Relaxed structures: I4/mmm MoSi2(101) on P21/c As2Se3(010)

4 cells of MoSi2(101) on 1 of As2Se3(010), with [11-1] along [100]; the film is strained by +1.4% and −4.7% in the plane and +0.5% along its normal. The learned potential PET-MAD placed the film on the substrate, for up to three pairs of terminations. DFT then relaxed up to 6 Å on each side of the interface, with the rest of the substrate held and the rest of the film rigid, and the same atoms of each slab alone.

The interface (20 As, 16 Mo, 30 Se and 32 Si atoms), relaxed in r2SCAN+rVV10:
98
Lattice="4.3063 0 0 -0.1093 12.1222 0 0 0 50.4" pbc="T T F"
Se 2.314 10.37 7.424
Se 2.379 4.961 7.579
As 3.853 12.05 8.273
As 3.94 3.297 8.415
Se 0.331 7.639 8.472
Se 2.532 1.573 9.412
As 1.745 9.346 9.507
As 1.745 6.024 9.625
Se 0.171 11.004 10.331
Se 0.216 4.325 10.508
Se 4.123 7.921 12.408
Se 4.177 1.185 12.692
As 2.615 6.195 13.255
As 2.608 2.859 13.473
Se 1.805 10.65 13.52
Se 4.013 4.589 14.48
As 0.4 8.92 14.527
As 0.517 0.134 14.745
Se 1.97 7.246 15.308
Se 2.025 1.86 15.592
Se 2.172 10.262 17.399
Se 2.227 4.877 17.683
As 3.68 11.988 18.246
As 3.797 3.203 18.465
Se 0.184 7.533 18.511
Se 2.391 1.472 19.471
As 1.589 9.264 19.518
As 1.582 5.927 19.736
Se 0.02 10.938 20.299
Se 0.074 4.201 20.583
Se 4.123 7.921 22.39
Se 4.177 1.185 22.674
As 2.615 6.195 23.237
As 2.608 2.859 23.455
Se 1.805 10.65 23.502
Se 4.013 4.589 24.462
As 0.4 8.92 24.509
As 0.517 0.134 24.727
Se 1.97 7.246 25.29
Se 2.025 1.86 25.574
Se 2.086 10.493 27.605
Se 2.099 4.894 27.844
As 3.515 12.114 28.142
As 3.642 3.356 28.219
Se 2.245 1.575 29.58
Se 0.076 7.617 29.824
As 2.582 6.161 30.637
Se 0.434 11.612 30.648
As 1.911 9.672 30.726
Se 4.214 4.065 30.787
Si 2.459 1.428 32.217
Si 0.26 7.496 32.209
Si 3.463 10.363 32.407
Si 1.384 4.411 32.463
Mo 0.267 0.415 33.156
Mo 2.365 6.515 33.24
Mo 3.458 3.484 33.254
Mo 1.259 9.534 33.314
Si 1.288 2.573 34.186
Si 0.185 5.672 34.201
Si 3.408 8.636 34.233
Si 2.294 11.704 34.164
Si 3.448 1.731 35.139
Si 2.346 4.77 35.176
Si 1.249 7.801 35.179
Si 0.14 10.849 35.17
Mo 1.296 0.864 36.167
Mo 0.19 3.89 36.178
Mo 3.394 6.921 36.197
Mo 2.295 9.967 36.198
Si 2.344 3.015 37.175
Si 1.241 6.045 37.179
Si 0.139 9.083 37.179
Si 3.341 12.115 37.176
Si 0.201 2.16 38.166
Si 3.403 5.191 38.166
Si 2.299 8.221 38.166
Si 1.195 11.252 38.166
Mo 2.362 1.29 39.138
Mo 1.258 4.321 39.138
Mo 0.154 7.351 39.138
Mo 3.357 10.382 39.138
Si 0.205 0.414 40.171
Si 3.408 3.445 40.171
Si 2.304 6.475 40.171
Si 1.2 9.506 40.171
Si 1.253 2.583 41.145
Si 0.149 5.613 41.145
Si 3.351 8.644 41.145
Si 2.247 11.675 41.145
Mo 3.384 1.696 42.065
Mo 2.28 4.727 42.065
Mo 1.176 7.757 42.065
Mo 0.072 10.788 42.065
Si 1.226 0.798 42.996
Si 0.122 3.828 42.996
Si 3.324 6.859 42.996
Si 2.22 9.889 42.996

The strained slab of I4/mmm MoSi2(101) alone (16 Mo and 32 Si atoms), relaxed in r2SCAN+rVV10:
48
Lattice="4.3063 0 0 -0.1093 12.1222 0 0 0 24" pbc="T T F"
Si 2.482 1.38 6.681
Si 1.378 4.41 6.681
Si 0.274 7.44 6.681
Si 3.476 10.471 6.681
Mo 0.315 0.473 7.584
Mo 3.517 3.504 7.584
Mo 2.413 6.534 7.584
Mo 1.309 9.565 7.584
Si 1.337 2.62 8.512
Si 0.233 5.651 8.512
Si 3.435 8.681 8.512
Si 2.331 11.711 8.512
Si 3.49 1.752 9.475
Si 2.386 4.783 9.475
Si 1.282 7.813 9.475
Si 0.179 10.844 9.475
Mo 1.344 0.88 10.515
Mo 0.241 3.91 10.515
Mo 3.443 6.941 10.515
Mo 2.339 9.971 10.515
Si 3.499 0.005 11.5
Si 2.395 3.036 11.5
Si 1.291 6.067 11.5
Si 0.187 9.097 11.5
Si 0.247 2.179 12.49
Si 3.449 5.209 12.49
Si 2.345 8.24 12.49
Si 1.241 11.271 12.49
Mo 2.408 1.309 13.462
Mo 1.304 4.34 13.462
Mo 0.2 7.37 13.462
Mo 3.402 10.401 13.462
Si 0.252 0.433 14.495
Si 3.454 3.463 14.495
Si 2.35 6.494 14.495
Si 1.246 9.525 14.495
Si 1.299 2.602 15.469
Si 0.195 5.632 15.469
Si 3.397 8.663 15.469
Si 2.293 11.693 15.469
Mo 3.43 1.715 16.39
Mo 2.326 4.745 16.39
Mo 1.222 7.776 16.39
Mo 0.118 10.806 16.39
Si 1.272 0.816 17.32
Si 0.168 3.847 17.32
Si 3.37 6.877 17.32
Si 2.267 9.908 17.32
